Relaxed surfaces of Zr3MnWTiGe3 (Immm)

Miller indices refer to the conventional cell with roughly a = 3.8 Å, b = 11.6 Å, c = 14.7 Å. A slab's termination, or an adsorbate's site, needn't be the most stable one. Unless it was free, the lattice is the bulk crystal's, which may come from another functional.

A (001) slab (12 Ge, 4 Mn, 4 Ti, 4 W and 12 Zr atoms, net moment 3.4 μB), relaxed in r2SCAN:
36
Lattice="3.7646 0 0 0 11.6106 0 0 0 27.4242" pbc="T T F"
Zr 0 0 7.653
Zr 0 3.877 7.812
Zr 0 7.733 7.812
Ge 1.882 1.89 8.097
Ge 1.882 9.721 8.097
Ge 1.882 5.805 8.166
W 1.882 3.825 10.045
W 1.882 7.785 10.045
Mn 1.882 0 10.128
Ti 0 1.856 10.085
Mn 0 5.805 10.118
Ti 0 9.755 10.085
Ge 1.882 5.805 11.921
Ge 1.882 1.932 12.003
Ge 1.882 9.679 12.003
Zr 0 3.879 12.59
Zr 0 7.732 12.59
Zr 0 0 12.672
Zr 1.882 1.926 14.834
Zr 1.882 5.805 14.752
Zr 1.882 9.684 14.834
Ge 0 3.874 15.421
Ge 0 7.737 15.421
Ge 0 0 15.503
Mn 1.882 0 17.306
Ti 1.882 3.95 17.339
Mn 0 5.805 17.296
Ti 1.882 7.661 17.339
W 0 1.98 17.379
W 0 9.631 17.379
Ge 0 0 19.258
Ge 0 3.916 19.327
Ge 0 7.695 19.327
Zr 1.882 1.928 19.612
Zr 1.882 9.683 19.612
Zr 1.882 5.805 19.772

A (015) slab (24 Ge, 8 Mn, 8 Ti, 8 W and 24 Zr atoms, net moment 4.8 μB), relaxed in r2SCAN with the first 37 atoms held:
72
Lattice="3.7646 0 0 1.8823 29.9226 0 0 0 29.2786" pbc="T T F"
Mn 3.765 20.425 11.819
Zr 1.882 8.536 12.139
Ge 3.765 26.51 12.218
Ge 3.765 10.572 12.313
Ti 1.882 18.554 12.288
Zr 1.882 28.532 12.384
W 3.765 16.688 12.755
Zr 1.882 4.784 13.141
Mn 1.882 14.794 13.229
Ge 3.765 22.765 13.206
Ge 3.765 6.823 13.252
Zr 1.882 24.804 13.318
W 3.765 12.9 13.703
Zr 1.882 1.056 14.074
Ge 3.765 19.016 14.145
Ge 3.765 3.078 14.24
Ti 1.882 11.034 14.171
Zr 1.882 21.052 14.32
Mn 3.765 9.163 14.639
Ge 3.765 15.247 15.038
Zr 3.765 27.196 14.959
Ti 1.882 7.291 15.108
Ge 1.882 29.232 15.133
Zr 1.882 17.27 15.204
W 3.765 5.425 15.575
Mn 1.882 3.531 16.049
Ge 3.765 11.502 16.026
Zr 3.765 23.444 15.961
Zr 1.882 13.541 16.138
Ge 1.882 25.483 16.072
W 3.765 1.638 16.524
Zr 3.765 19.715 16.895
Ge 3.765 7.753 16.965
Ti 3.765 29.694 16.991
Zr 1.882 9.789 17.14
Ge 1.882 21.738 17.061
Mn 1.882 27.822 17.46
Zr 1.882 27.514 7.733
Ge 3.765 29.464 7.656
Ge 3.765 25.706 8.588
Zr 1.882 23.709 8.679
Ti 3.765 0.13 9.375
Ge 3.765 21.819 9.41
Zr 1.882 19.855 9.491
W 3.765 28.06 9.984
Ge 3.765 18.098 10.365
Mn 1.882 26.124 10.46
Zr 1.882 16.103 10.553
W 3.765 24.165 10.85
Ge 1.882 0.453 11.294
Ge 3.765 14.33 11.373
Ti 1.882 22.255 11.355
Zr 1.882 12.388 11.477
Zr 3.765 2.413 11.601
Zr 3.765 15.902 17.741
Zr 1.882 5.936 17.807
Ge 3.765 3.998 17.909
Ge 1.882 17.902 17.92
Ti 3.765 25.982 17.928
W 1.882 24.069 18.438
Zr 1.882 2.221 18.722
Mn 3.765 22.111 18.83
Ge 3.765 0.223 18.914
W 1.882 20.185 19.291
Ti 3.765 18.164 19.814
Zr 3.765 28.383 19.785
Ge 1.882 26.416 19.874
Mn 1.882 16.126 20.125
Zr 3.765 24.519 20.605
Ge 1.882 22.51 20.718
Zr 3.765 20.664 21.532
Ge 1.882 18.664 21.593
